Relaxed point defects in BiCs3S3 (P213)

Each is one defect in a periodic cell, named by the atoms that it adds and removes. Nearby atoms may have rearranged, and its site needn't be the most stable one. Unless it was free, the lattice is the bulk crystal's, which may come from another functional.

S in place of one Cs atom (Bi8Cs23S25, charge -1), loosely relaxed in r2SCAN+rVV10:
56
Lattice="10.2199 10.2199 0 10.2199 0 -10.2199 0 10.2199 -10.2199" pbc="T T T"
Cs 10.858 10.803 -19.832
Bi 17.536 18.117 -18.398
S 16.848 15.708 -17.929
Bi 13.098 13.064 -17.608
S 10.673 12.813 -16.877
S 7.522 8.809 -16.061
Cs 10.858 9.508 -16.028
Cs 19.816 16.033 -15.924
S 12.755 16.786 -14.917
Cs 14.802 9.584 -14.768
Cs 14.732 19.737 -14.632
Cs 16.147 16.133 -14.524
Bi 7.894 12.198 -13.684
S 15.749 12.748 -13.748
Cs 12.208 13.375 -13.463
Bi 18.179 12.298 -13.106
S 8.802 4.428 -12.921
S 11.965 9.879 -12.838
S 8.765 14.368 -12.803
Bi 12.483 7.432 -12.474
Bi 12.244 17.492 -12.518
S 14.928 7.567 -11.732
S 4.357 7.472 -11.636
S 7.781 10.619 -11.586
Cs 4.414 10.799 -10.932
Cs 14.645 10.875 -10.885
Cs 5.776 14.608 -10.912
Cs 16.044 14.763 -10.842
S 17.943 11.664 -10.651
S 7.518 11.729 -9.879
S 12.853 3.557 -9.817
S 12.906 13.764 -9.771
Cs 10.746 10.718 -9.745
Cs 9.557 4.434 -9.591
Cs 9.61 14.562 -9.494
S 9.775 17.875 -8.824
S 9.99 7.599 -8.497
Cs 3.232 6.928 -8.302
Cs 13.48 6.923 -8.309
Bi 7.54 8.008 -7.993
S 6.677 5.612 -7.72
S 3.58 10.635 -7.612
S 13.805 10.59 -7.605
Bi 13.134 13.03 -7.347
Cs 6.887 1.872 -7.247
Cs 6.989 12.193 -6.715
S 10.712 12.872 -6.61
Cs 10.968 9.558 -5.823
Cs 9.596 5.648 -5.604
S 7.697 8.695 -5.529
S 2.543 6.618 -4.658
Cs 5.853 5.822 -4.42
S 5.44 2.514 -3.791
Cs 1.916 3.211 -3.257
S 11.641 9.742 -2.526
Cs 8.306 8.38 -1.9

S in place of one Cs atom (Bi8Cs23S25, charge -3), loosely relaxed in r2SCAN+rVV10:
56
Lattice="10.2199 10.2199 0 10.2199 0 -10.2199 0 10.2199 -10.2199" pbc="T T T"
Cs 10.911 10.81 -19.94
Bi 17.628 18.199 -18.248
S 16.936 15.782 -17.907
Bi 13.102 13.184 -17.556
S 10.69 12.787 -16.844
Cs 11.01 9.501 -16.064
Cs 19.891 15.99 -15.909
S 7.683 8.708 -15.829
S 12.842 16.985 -15.171
Cs 14.824 9.705 -14.754
Cs 14.812 19.897 -14.661
Cs 16.11 16.128 -14.575
S 15.673 12.867 -13.743
Cs 12.181 13.496 -13.27
Bi 18.121 12.391 -13.19
Bi 8.053 12.636 -13.15
S 8.785 4.555 -12.887
S 11.86 9.936 -12.794
S 8.785 15.046 -12.754
Bi 12.149 17.66 -12.804
Bi 12.494 7.506 -12.413
S 14.417 17.785 -11.811
S 14.931 7.72 -11.701
Cs 8.714 8.671 -11.678
Cs 4.48 10.901 -10.959
Cs 14.534 11.035 -10.837
S 7.804 11.919 -10.771
Cs 5.779 14.802 -10.82
Cs 16.135 15.039 -10.788
S 17.94 11.672 -10.744
S 12.871 3.618 -9.791
S 13.023 13.977 -9.782
Cs 9.54 4.306 -9.547
Cs 9.71 14.493 -9.45
S 6.301 8.69 -9.299
S 10.22 7.523 -8.858
S 9.835 17.919 -8.734
Cs 13.565 7.12 -8.382
Cs 3.479 7.016 -8.32
Bi 7.779 7.532 -7.658
S 3.592 10.793 -7.629
S 6.61 5.058 -7.531
S 14.085 10.791 -7.539
Bi 13.338 13.226 -7.365
Cs 7.099 11.639 -7.328
Cs 7.144 1.793 -7.009
S 10.931 13.019 -6.542
Cs 10.997 9.684 -6.207
Cs 9.79 5.642 -5.626
S 7.778 8.934 -5.203
S 2.571 6.688 -4.597
Cs 5.901 5.951 -4.367
S 5.608 2.638 -3.607
Cs 1.955 3.301 -3.248
S 11.657 9.943 -2.753
Cs 8.337 8.385 -1.868

S in place of one Cs atom (Bi8Cs23S25, charge +2, atomic moments summing to 0.6 μB), loosely relaxed in r2SCAN+rVV10:
56
Lattice="10.2199 10.2199 0 10.2199 0 -10.2199 0 10.2199 -10.2199" pbc="T T T"
S 19.387 18.815 -19.397
S 16.955 16.011 -17.972
Bi 17.081 18.494 -17.996
Bi 13.093 13.048 -17.571
S 10.766 12.87 -16.674
Cs 10.952 9.535 -16.269
Cs 19.815 15.964 -15.867
S 7.649 8.775 -15.682
S 12.839 16.727 -14.9
Cs 14.764 9.573 -14.693
Cs 16.106 15.888 -14.591
Cs 14.7 19.854 -14.645
S 16.235 12.479 -13.683
Cs 12.018 13.435 -13.354
Bi 18.653 12.298 -13.184
Bi 7.983 12.462 -13.022
S 11.66 9.812 -12.85
S 8.985 4.46 -12.754
S 8.733 14.888 -12.808
Bi 12.352 7.377 -12.582
Bi 12.518 17.469 -12.486
Cs 8.319 8.453 -12.08
S 4.714 7.553 -11.741
S 14.741 7.593 -11.748
Cs 4.203 10.906 -10.894
Cs 14.509 10.881 -10.934
Cs 16.075 14.639 -10.85
Cs 5.776 14.795 -10.81
S 17.983 11.346 -10.639
S 7.679 11.783 -10.596
S 12.869 13.878 -9.751
S 12.912 3.697 -9.684
Cs 10.834 10.825 -9.618
Cs 9.575 14.734 -9.516
Cs 9.598 4.183 -9.42
S 9.221 0.427 -9.327
S 9.839 7.604 -8.819
Cs 13.314 7.008 -8.407
Cs 3.501 6.983 -8.342
Bi 7.421 7.898 -8.124
S 6.708 5.483 -7.729
S 3.736 10.709 -7.554
S 13.912 10.725 -7.599
Bi 13.126 13.135 -7.329
Cs 7.108 12.004 -7.076
Cs 6.982 2.016 -6.781
S 10.698 12.841 -6.598
Cs 11.012 9.484 -5.891
Cs 9.651 5.78 -5.707
S 7.647 8.718 -5.735
S 2.512 6.664 -4.785
Cs 5.803 5.807 -4.437
S 5.568 2.531 -3.515
Cs 2.101 3.276 -3.244
S 11.661 9.611 -2.525
Cs 8.313 8.233 -2.311

S in place of one Cs atom (Bi8Cs23S25, charge -2, atomic moments summing to 0.6 μB), loosely relaxed in r2SCAN+rVV10:
56
Lattice="10.2199 10.2199 0 10.2199 0 -10.2199 0 10.2199 -10.2199" pbc="T T T"
Cs 10.914 10.809 -19.927
Bi 17.627 18.194 -18.256
S 16.927 15.779 -17.908
Bi 13.096 13.187 -17.544
S 10.681 12.778 -16.852
Cs 11.003 9.506 -16.067
Cs 19.886 16.001 -15.921
S 7.683 8.729 -15.845
S 12.86 16.99 -15.161
Cs 14.831 9.702 -14.754
Cs 14.821 19.894 -14.657
Cs 16.11 16.129 -14.583
S 15.7 12.858 -13.748
Cs 12.179 13.489 -13.258
Bi 18.138 12.425 -13.147
Bi 8.06 12.637 -13.15
S 8.793 4.576 -12.871
S 11.871 9.915 -12.789
Bi 12.174 17.651 -12.79
S 8.778 15.047 -12.737
Bi 12.527 7.493 -12.438
S 4.227 7.589 -11.803
Cs 8.698 8.672 -11.76
S 14.955 7.729 -11.714
Cs 4.447 10.949 -10.975
Cs 14.53 11.034 -10.828
S 7.792 11.9 -10.775
Cs 5.779 14.8 -10.814
Cs 16.124 15.032 -10.792
S 17.933 11.694 -10.712
S 12.876 3.645 -9.776
S 13.034 13.983 -9.748
Cs 9.569 4.279 -9.555
Cs 9.709 14.483 -9.455
S 6.258 8.657 -9.333
S 10.13 7.532 -8.777
S 9.833 17.913 -8.753
Cs 13.586 7.103 -8.387
Cs 3.367 7.04 -8.345
Bi 7.751 7.561 -7.711
S 3.603 10.799 -7.626
S 6.74 5.165 -7.505
S 14.065 10.781 -7.539
Cs 7.085 11.72 -7.339
Bi 13.303 13.203 -7.34
Cs 7.122 1.793 -6.994
S 10.904 13.001 -6.533
Cs 11.047 9.688 -6.174
Cs 9.839 5.606 -5.573
S 7.791 8.784 -5.355
S 2.581 6.69 -4.62
Cs 5.878 5.918 -4.331
S 5.619 2.631 -3.627
Cs 1.957 3.297 -3.243
S 11.629 9.923 -2.744
Cs 8.353 8.39 -1.855

S in place of one Bi atom (Bi7Cs24S25, charge +1), relaxed in r2SCAN+rVV10:
56
Lattice="10.2199 10.2199 0 10.2199 0 -10.2199 0 10.2199 -10.2199" pbc="T T T"
Cs 10.8 10.8 -19.859
Bi 17.596 18.241 -18.24
S 16.841 15.837 -17.934
S 12.981 12.972 -17.685
S 11.071 12.865 -16.929
Cs 10.922 9.496 -16.04
Cs 19.805 15.951 -15.949
S 7.63 8.781 -15.824
S 12.727 16.841 -14.828
Cs 14.714 9.626 -14.722
Cs 14.715 19.806 -14.709
Cs 16.059 16.061 -14.602
S 15.831 12.729 -13.823
Cs 12.22 13.485 -13.438
Bi 7.951 12.427 -13.111
Bi 18.236 12.426 -13.071
S 8.781 4.62 -12.811
S 11.708 9.761 -12.755
S 8.719 14.834 -12.849
Bi 12.427 7.339 -12.493
Bi 12.421 17.593 -12.423
Cs 8.345 8.338 -12.101
S 4.615 7.626 -11.658
S 14.831 7.589 -11.716
Cs 4.402 10.918 -10.947
Cs 14.614 10.902 -10.926
Cs 15.956 14.712 -10.855
Cs 5.72 14.717 -10.812
S 7.687 11.71 -10.689
S 17.929 11.71 -10.645
S 12.824 13.806 -9.783
Cs 10.817 10.819 -9.62
Cs 9.501 4.397 -9.524
Cs 9.517 14.612 -9.538
S 12.872 3.507 -9.376
S 9.766 7.679 -8.733
S 9.805 17.924 -8.726
Cs 3.203 6.816 -8.356
Cs 13.479 6.998 -8.225
Bi 7.342 7.945 -8.02
S 6.647 5.512 -7.711
S 13.807 10.66 -7.615
S 3.515 11.059 -7.575
Bi 13.079 13.08 -7.363
Cs 6.817 1.867 -7.016
Cs 7 12.221 -6.962
S 10.66 12.825 -6.633
Cs 10.904 9.517 -5.828
Cs 9.63 5.713 -5.729
S 7.591 8.721 -5.615
S 2.509 6.641 -4.706
Cs 5.813 5.818 -4.408
S 5.515 2.514 -3.578
Cs 1.867 3.21 -3.405
S 11.715 9.802 -2.514
Cs 8.322 8.316 -1.904

Cs in place of one S atom (Bi8Cs25S23, charge +1), loosely relaxed in r2SCAN+rVV10:
56
Lattice="10.2199 10.2199 0 10.2199 0 -10.2199 0 10.2199 -10.2199" pbc="T T T"
Cs 10.799 10.999 -19.778
Bi 17.817 18.503 -18.391
S 16.9 16.197 -17.972
Bi 13.12 13.633 -17.73
S 13.371 11.077 -17.443
Cs 11.347 8.646 -16.328
S 8.001 9.182 -16.012
Cs 19.731 15.792 -16.003
Cs 10.434 11.89 -15.484
S 12.732 16.945 -14.813
Cs 14.855 19.787 -14.759
Cs 14.781 9.581 -14.724
Cs 16.032 16.074 -14.698
S 15.827 12.755 -13.793
S 8.991 14.166 -13.21
Bi 18.237 12.504 -13.055
Cs 12.593 13.863 -13.11
S 11.69 9.636 -13.004
Bi 7.664 12.008 -12.932
S 8.689 4.722 -12.831
Bi 12.506 7.239 -12.465
Bi 12.46 17.701 -12.398
Cs 8.384 8.234 -12.067
S 14.904 7.637 -11.733
S 4.69 7.668 -11.713
Cs 14.586 10.918 -10.936
Cs 16.014 14.774 -10.801
Cs 5.634 14.699 -10.673
Cs 4.271 10.912 -10.596
S 17.893 11.81 -10.619
S 7.556 11.675 -10.434
S 12.684 3.713 -10.045
Cs 10.815 10.845 -9.802
S 12.829 13.864 -9.738
Cs 9.432 14.623 -9.743
Cs 9.52 4.515 -9.556
S 9.94 17.904 -9.004
S 9.722 7.79 -8.711
Cs 3.406 6.797 -8.487
Cs 13.501 7.124 -8.365
Bi 7.331 8.021 -7.905
S 6.668 5.566 -7.643
S 13.704 10.72 -7.615
Bi 12.883 13.109 -7.3
Cs 6.537 2.056 -7.068
Cs 6.668 12.184 -7.001
S 10.436 12.771 -6.823
Cs 9.724 5.768 -5.797
Cs 10.911 9.587 -5.799
S 7.679 8.656 -5.477
S 2.658 6.225 -4.554
Cs 6.004 5.713 -4.248
S 5.343 2.478 -3.404
Cs 1.862 3.12 -3.167
S 11.761 9.883 -2.463
Cs 8.354 8.553 -1.935

Cs in place of one S atom (Bi8Cs25S23, charge +3), loosely relaxed in r2SCAN+rVV10:
56
Lattice="10.2199 10.2199 0 10.2199 0 -10.2199 0 10.2199 -10.2199" pbc="T T T"
Cs 10.795 10.792 -19.794
Bi 17.246 18.101 -18.209
S 16.459 15.546 -17.804
Bi 13.753 14.268 -17.511
S 13.322 11.832 -17.111
Cs 11.182 8.739 -16.577
Cs 19.642 15.704 -16.078
S 7.734 8.789 -15.955
Cs 10.219 11.926 -15.398
Cs 14.764 9.669 -14.875
S 12.799 16.839 -14.788
Cs 14.718 19.808 -14.696
Cs 16.139 16.18 -14.456
S 16.001 12.756 -13.83
S 11.6 9.677 -13.229
Cs 12.718 13.713 -13.195
S 8.9 14.146 -13.209
Bi 18.384 12.503 -13.038
Bi 7.571 11.991 -12.901
S 8.87 4.712 -12.817
Bi 12.42 7.282 -12.741
Bi 12.449 17.617 -12.366
Cs 8.372 8.231 -12.062
S 14.807 7.695 -11.989
S 4.626 7.717 -11.586
Cs 14.705 10.945 -11.013
Cs 16.102 14.768 -10.855
Cs 5.895 14.921 -10.933
S 18.019 11.823 -10.592
Cs 4.232 11.025 -10.546
S 7.524 11.676 -10.406
Cs 10.853 10.827 -9.908
S 12.913 13.812 -9.81
Cs 9.555 14.516 -9.809
S 13.014 4.09 -9.643
Cs 9.662 4.488 -9.59
S 9.284 17.795 -9.017
Cs 13.306 7.486 -8.732
S 9.808 7.76 -8.746
Cs 3.584 6.597 -8.368
Bi 7.394 7.922 -8.022
S 6.855 5.435 -7.71
S 13.773 10.682 -7.675
Bi 12.991 13.071 -7.376
Cs 6.593 1.943 -7.112
Cs 7.143 12.021 -6.906
S 10.557 12.726 -6.851
Cs 10.957 9.534 -5.808
Cs 9.702 5.854 -5.686
S 7.649 8.638 -5.608
S 2.581 6.334 -4.859
Cs 5.912 5.684 -4.432
Cs 1.869 3.146 -3.367
S 5.247 2.485 -3.321
S 11.697 9.8 -2.431
Cs 8.21 8.566 -2.045

Cs in place of one S atom (Bi8Cs25S23, charge -1), loosely relaxed in r2SCAN+rVV10:
56
Lattice="10.2199 10.2199 0 10.2199 0 -10.2199 0 10.2199 -10.2199" pbc="T T T"
Cs 10.84 10.833 -19.849
Bi 17.811 18.474 -18.368
S 16.877 16.179 -17.929
Bi 13.101 13.088 -17.566
Cs 11.365 8.997 -16.387
S 7.979 9.1 -15.987
Cs 19.811 15.942 -16.003
Cs 9.949 11.906 -14.956
S 12.796 16.917 -14.954
Cs 14.875 9.55 -14.753
Cs 14.928 19.821 -14.77
Cs 16.072 16.035 -14.676
S 15.8 12.721 -13.759
S 9.231 14.665 -13.155
Bi 18.225 12.438 -13.072
Cs 12.574 13.84 -13.11
S 11.791 9.796 -12.986
S 8.664 4.672 -12.877
Bi 7.366 12.652 -12.597
Bi 12.443 7.353 -12.519
Bi 12.426 17.594 -12.522
Cs 8.284 8.634 -12.12
S 4.639 7.604 -11.791
S 14.831 7.615 -11.693
Cs 4.299 10.979 -10.958
Cs 14.619 10.915 -10.923
Cs 15.99 14.742 -10.793
S 17.931 11.725 -10.643
Cs 5.379 14.71 -10.427
S 7.547 11.335 -10.13
S 12.543 3.58 -9.778
Cs 10.816 10.888 -9.765
S 12.831 13.895 -9.704
Cs 9.335 14.505 -9.679
Cs 9.409 4.486 -9.627
S 9.935 17.817 -8.927
S 9.85 7.747 -8.804
Cs 3.431 6.945 -8.472
Cs 13.418 7.007 -8.303
Bi 7.444 8.11 -8.031
S 6.678 5.643 -7.697
S 3.654 10.626 -7.649
S 13.78 10.7 -7.644
Bi 13.046 13.123 -7.26
Cs 6.563 2.089 -6.881
Cs 6.848 12.124 -6.94
S 10.607 12.844 -6.66
Cs 9.763 5.724 -5.927
Cs 10.997 9.584 -5.878
S 7.771 8.704 -5.572
S 2.618 6.45 -4.636
Cs 5.979 5.72 -4.247
S 5.008 2.579 -3.842
Cs 1.787 3.189 -3.188
S 11.669 9.767 -2.546
Cs 8.441 8.134 -1.998

Cs in place of one S atom (Bi8Cs25S23, charge +2, atomic moments summing to 0.6 μB), loosely relaxed in r2SCAN+rVV10:
56
Lattice="10.2199 10.2199 0 10.2199 0 -10.2199 0 10.2199 -10.2199" pbc="T T T"
Cs 10.764 10.96 -19.868
Bi 17.681 18.434 -18.373
S 16.82 16.088 -17.968
Bi 13.43 13.626 -17.58
S 13.262 11.137 -17.42
Cs 11.286 8.646 -16.424
Cs 19.714 15.779 -16.062
S 7.943 9.09 -15.997
Cs 10.346 11.854 -15.421
Cs 14.795 9.594 -14.77
S 12.742 16.92 -14.781
Cs 14.818 19.807 -14.755
Cs 16.072 16.161 -14.659
S 15.819 12.793 -13.884
S 8.942 14.165 -13.205
S 11.672 9.646 -13.082
Bi 18.221 12.51 -13.122
Cs 12.581 13.863 -13.081
S 8.724 4.712 -12.887
Bi 7.608 12.015 -12.895
Bi 12.49 7.251 -12.575
Bi 12.461 17.718 -12.377
Cs 8.394 8.228 -12.124
S 14.877 7.659 -11.827
S 4.681 7.696 -11.673
Cs 14.574 10.934 -10.998
Cs 15.998 14.769 -10.868
Cs 5.716 14.783 -10.796
S 17.886 11.815 -10.688
Cs 4.261 10.922 -10.591
S 7.528 11.712 -10.394
Cs 10.814 10.846 -9.839
S 12.785 3.829 -9.744
Cs 9.513 4.519 -9.652
S 12.842 13.848 -9.723
Cs 9.466 14.625 -9.745
S 9.788 17.926 -9.058
S 9.783 7.757 -8.76
Cs 3.476 6.716 -8.42
Cs 13.481 7.242 -8.448
Bi 7.375 7.955 -8.008
S 6.757 5.49 -7.708
S 13.708 10.685 -7.664
Bi 12.927 13.075 -7.3
Cs 6.541 1.982 -7.153
Cs 7.022 12.072 -6.951
S 10.482 12.741 -6.797
Cs 9.729 5.791 -5.781
Cs 10.942 9.54 -5.817
S 7.672 8.64 -5.585
S 2.652 6.247 -4.667
Cs 5.99 5.693 -4.346
S 5.294 2.486 -3.376
Cs 1.855 3.144 -3.215
S 11.765 9.903 -2.49
Cs 8.313 8.557 -1.999

Cs in place of one Bi atom (Bi7Cs25S24, charge -2), loosely relaxed in r2SCAN+rVV10:
56
Lattice="10.2199 10.2199 0 10.2199 0 -10.2199 0 10.2199 -10.2199" pbc="T T T"
Cs 11.079 11.069 -19.592
Bi 17.489 18.187 -18.176
S 16.768 15.748 -17.918
Cs 13.5 13.481 -17.173
S 10.249 12.739 -16.478
Cs 10.988 9.508 -16.041
Cs 19.846 15.925 -15.956
S 7.618 8.657 -15.755
S 12.749 16.769 -14.924
Cs 14.685 9.561 -14.735
Cs 14.711 19.847 -14.738
Cs 16.06 16.058 -14.603
S 15.747 12.749 -13.891
Cs 11.934 13.346 -13.463
Bi 8.079 12.52 -13.222
Bi 18.189 12.486 -13.177
S 8.662 4.685 -12.825
S 8.738 14.958 -12.801
S 11.72 9.66 -12.689
Bi 12.483 17.485 -12.482
Bi 12.515 7.223 -12.366
Cs 8.354 8.348 -12.085
S 4.681 7.61 -11.784
S 14.952 7.64 -11.705
Cs 14.625 10.942 -10.99
Cs 4.404 10.983 -10.94
Cs 5.71 14.68 -10.883
S 7.757 11.719 -10.788
S 17.985 11.708 -10.769
Cs 15.932 14.707 -10.811
S 12.742 3.965 -10.202
S 12.778 13.796 -9.801
Cs 10.811 10.811 -9.633
Cs 9.511 4.402 -9.456
Cs 9.454 14.624 -9.504
S 9.66 7.756 -8.724
S 9.677 17.981 -8.733
Cs 13.34 6.976 -8.514
Cs 3.173 7.003 -8.342
Bi 7.222 8.08 -7.919
S 6.479 5.656 -7.704
S 3.991 10.226 -7.708
S 13.803 10.658 -7.662
Bi 13.075 13.08 -7.375
Cs 6.992 11.936 -7.099
Cs 7.02 1.871 -7.048
S 10.653 12.782 -6.647
Cs 9.56 5.707 -5.765
Cs 10.945 9.455 -5.826
S 7.646 8.739 -5.481
S 2.514 6.48 -4.57
Cs 5.845 5.845 -4.376
S 5.655 2.514 -3.746
Cs 1.884 3.177 -3.215
S 11.712 9.675 -2.465
Cs 8.373 8.369 -1.853

Cs in place of one Bi atom (Bi7Cs25S24, charge -1, atomic moments summing to 0.6 μB), loosely relaxed in r2SCAN+rVV10:
56
Lattice="10.2199 10.2199 0 10.2199 0 -10.2199 0 10.2199 -10.2199" pbc="T T T"
Cs 11.029 11.012 -19.659
Bi 17.501 18.185 -18.186
S 16.751 15.75 -17.922
Cs 13.627 13.587 -17.072
S 10.342 12.738 -16.557
Cs 10.968 9.454 -16.036
Cs 19.83 15.919 -15.964
S 7.613 8.674 -15.769
S 12.75 16.755 -14.911
Cs 14.69 9.56 -14.725
Cs 14.698 19.825 -14.742
Cs 16.075 16.074 -14.587
S 15.755 12.748 -13.91
Cs 11.95 13.371 -13.38
Bi 8.032 12.495 -13.187
Bi 18.19 12.481 -13.16
S 8.682 4.676 -12.826
S 8.703 14.928 -12.804
S 11.716 9.694 -12.709
Bi 12.478 17.501 -12.476
Bi 12.489 7.264 -12.412
Cs 8.347 8.337 -12.103
S 4.671 7.613 -11.757
S 14.922 7.628 -11.721
Cs 14.632 10.937 -10.995
Cs 4.398 10.969 -10.965
Cs 5.684 14.682 -10.881
S 7.736 11.716 -10.765
S 17.985 11.709 -10.75
Cs 15.924 14.696 -10.834
S 12.742 3.928 -10.126
S 12.775 13.803 -9.796
Cs 10.812 10.812 -9.636
Cs 9.494 4.409 -9.482
Cs 9.456 14.632 -9.502
S 9.67 7.743 -8.726
S 9.691 17.978 -8.739
Cs 13.373 7.069 -8.504
Cs 3.186 6.969 -8.345
Bi 7.25 8.038 -7.932
S 6.528 5.612 -7.724
S 3.931 10.296 -7.705
S 13.808 10.657 -7.667
Bi 13.073 13.075 -7.376
Cs 7.076 11.944 -7.064
Cs 6.988 1.857 -7.038
S 10.654 12.776 -6.643
Cs 9.569 5.712 -5.753
Cs 10.948 9.456 -5.814
S 7.642 8.721 -5.506
S 2.501 6.513 -4.61
Cs 5.825 5.831 -4.398
S 5.613 2.5 -3.705
Cs 1.872 3.195 -3.25
S 11.708 9.692 -2.463
Cs 8.368 8.368 -1.856

Bi in place of one S atom (Bi9Cs24S23, charge -1), relaxed in r2SCAN+rVV10:
56
Lattice="10.2199 10.2199 0 10.2199 0 -10.2199 0 10.2199 -10.2199" pbc="T T T"
Cs 10.851 10.784 -19.85
Bi 17.558 18.189 -18.221
S 16.823 15.772 -17.94
Bi 13.146 12.962 -17.585
Bi 10.47 12.781 -16.498
Cs 11.019 9.238 -16.07
Cs 19.821 15.9 -15.952
S 7.644 8.676 -15.803
S 12.762 16.9 -14.886
Cs 14.612 9.621 -14.728
Cs 14.77 19.848 -14.734
Cs 16.043 16.023 -14.637
S 15.767 12.721 -13.823
Bi 8.092 12.581 -13.206
Cs 12.266 13.652 -13.238
Bi 18.196 12.434 -13.132
S 8.71 4.632 -12.847
S 8.719 15.017 -12.756
S 11.711 9.614 -12.695
Bi 12.46 17.615 -12.475
Bi 12.505 7.231 -12.366
Cs 8.357 8.362 -12.145
S 4.664 7.613 -11.736
S 14.927 7.593 -11.664
Cs 4.462 10.939 -10.988
Cs 14.607 10.897 -10.933
S 7.79 11.706 -10.806
Cs 5.72 14.648 -10.842
Cs 15.992 14.723 -10.822
S 17.927 11.705 -10.713
S 12.802 3.528 -9.861
S 12.858 13.841 -9.717
Cs 10.852 10.85 -9.633
Cs 9.539 4.45 -9.527
Cs 9.501 14.566 -9.491
S 9.742 17.868 -8.775
S 9.718 7.777 -8.736
Cs 3.229 6.987 -8.383
Cs 13.376 6.754 -8.277
Bi 7.292 8.111 -8.017
S 6.565 5.695 -7.719
S 3.678 10.46 -7.73
S 13.799 10.65 -7.625
Bi 13.097 13.076 -7.303
Cs 6.822 1.917 -7.089
Cs 6.825 12.134 -7.063
S 10.675 12.821 -6.596
Cs 10.92 9.561 -5.856
Cs 9.539 6.047 -5.597
S 7.549 8.903 -5.604
S 2.532 6.439 -4.556
Cs 5.85 5.884 -4.394
S 5.646 2.557 -3.725
Cs 1.897 3.186 -3.168
S 11.736 9.806 -2.562
Cs 8.314 8.354 -1.858

Bi in place of one Cs atom (Bi9Cs23S24, charge +2), relaxed in r2SCAN+rVV10:
56
Lattice="10.2199 10.2199 0 10.2199 0 -10.2199 0 10.2199 -10.2199" pbc="T T T"
Cs 10.681 10.709 -19.958
S 19.384 18.018 -18.802
Bi 17.098 18.047 -17.812
Bi 12.968 12.997 -17.663
S 16.558 15.56 -17.354
S 10.516 12.799 -16.99
Cs 10.681 9.53 -15.979
Cs 19.97 15.954 -16
S 7.341 8.249 -15.327
S 13.293 16.553 -15.096
Cs 14.751 9.816 -14.665
Cs 14.599 19.98 -14.695
Bi 16.06 16.078 -14.573
S 15.523 13.311 -14.08
Bi 18.014 12.848 -13.549
Cs 11.976 13.29 -13.528
S 8.227 5.103 -13.054
Bi 7.967 12.48 -12.965
S 11.754 9.874 -12.72
S 8.761 14.877 -12.733
Bi 12.832 17.068 -12.602
S 11.811 19.338 -12.622
Bi 12.459 7.451 -12.427
S 5.091 7.355 -12.195
Cs 8.456 8.478 -11.938
S 14.857 7.691 -11.634
S 17.99 11.829 -11.277
Cs 4.413 10.692 -10.908
Cs 14.632 11.021 -10.925
Cs 15.932 14.631 -10.652
Cs 5.726 14.775 -10.623
S 7.665 11.783 -10.542
S 12.769 3.439 -9.901
Cs 9.497 4.441 -9.726
S 12.755 13.937 -9.685
Cs 10.845 10.877 -9.54
Cs 9.471 14.661 -9.401
S 9.852 7.692 -8.625
Cs 13.289 6.904 -8.417
Cs 3.362 6.973 -8.08
Bi 7.425 7.986 -7.932
S 6.727 5.563 -7.597
S 3.418 10.541 -7.631
S 13.911 10.745 -7.64
Bi 13.11 13.134 -7.298
Cs 6.863 12.007 -7.12
Cs 6.948 2.119 -6.792
S 10.727 12.789 -6.479
Cs 10.982 9.503 -5.757
Cs 9.783 5.749 -5.643
S 7.657 8.781 -5.535
S 2.58 6.764 -4.633
Cs 5.894 5.913 -4.283
S 5.545 2.587 -3.451
Cs 2.107 3.419 -3.241
Cs 8.289 8.298 -1.893

Bi in place of one Cs atom (Bi9Cs23S24, charge +1, atomic moments summing to 0.6 μB), loosely relaxed in r2SCAN+rVV10:
56
Lattice="10.2199 10.2199 0 10.2199 0 -10.2199 0 10.2199 -10.2199" pbc="T T T"
Cs 10.699 10.749 -19.903
S 19.552 18.002 -18.823
Bi 17.2 18.044 -17.927
Bi 13.002 12.988 -17.62
S 16.643 15.594 -17.57
S 10.554 12.807 -16.926
Cs 10.691 9.525 -15.952
Cs 19.927 15.907 -15.99
S 7.361 8.283 -15.42
S 13.27 16.646 -15.001
Cs 14.604 19.97 -14.719
Cs 14.774 9.823 -14.634
Bi 16.022 16.22 -14.442
S 15.555 13.335 -13.964
Bi 18.037 12.802 -13.465
Cs 12.005 13.419 -13.471
S 8.401 4.993 -12.954
Bi 7.911 12.438 -12.978
S 8.736 14.819 -12.763
S 11.787 9.886 -12.725
Bi 12.428 17.281 -12.621
Bi 12.485 7.459 -12.433
S 5.211 7.318 -12.292
Cs 8.524 8.429 -11.979
S 14.882 7.705 -11.639
S 17.976 11.799 -11.167
Cs 4.442 10.587 -10.899
Cs 14.627 11.041 -10.937
Cs 5.712 14.75 -10.705
Cs 15.919 14.665 -10.644
S 7.659 11.741 -10.548
S 12.791 3.429 -9.852
Cs 9.501 4.409 -9.656
S 12.737 13.904 -9.681
Cs 10.836 10.854 -9.566
Cs 9.438 14.649 -9.431
S 9.845 7.669 -8.649
Cs 13.351 6.863 -8.391
Cs 3.28 6.951 -8.162
Bi 7.42 7.958 -7.944
S 13.884 10.734 -7.664
S 6.708 5.545 -7.581
S 3.434 10.529 -7.599
Bi 13.081 13.116 -7.291
Cs 6.874 12.061 -7.072
Cs 6.947 2.027 -6.819
S 10.686 12.748 -6.524
Cs 10.999 9.458 -5.82
Cs 9.776 5.765 -5.62
S 7.654 8.785 -5.556
S 2.559 6.739 -4.631
Cs 5.867 5.904 -4.284
S 5.491 2.569 -3.463
Cs 1.933 3.289 -3.193
S 11.759 9.487 -2.491
Cs 8.35 8.314 -1.916
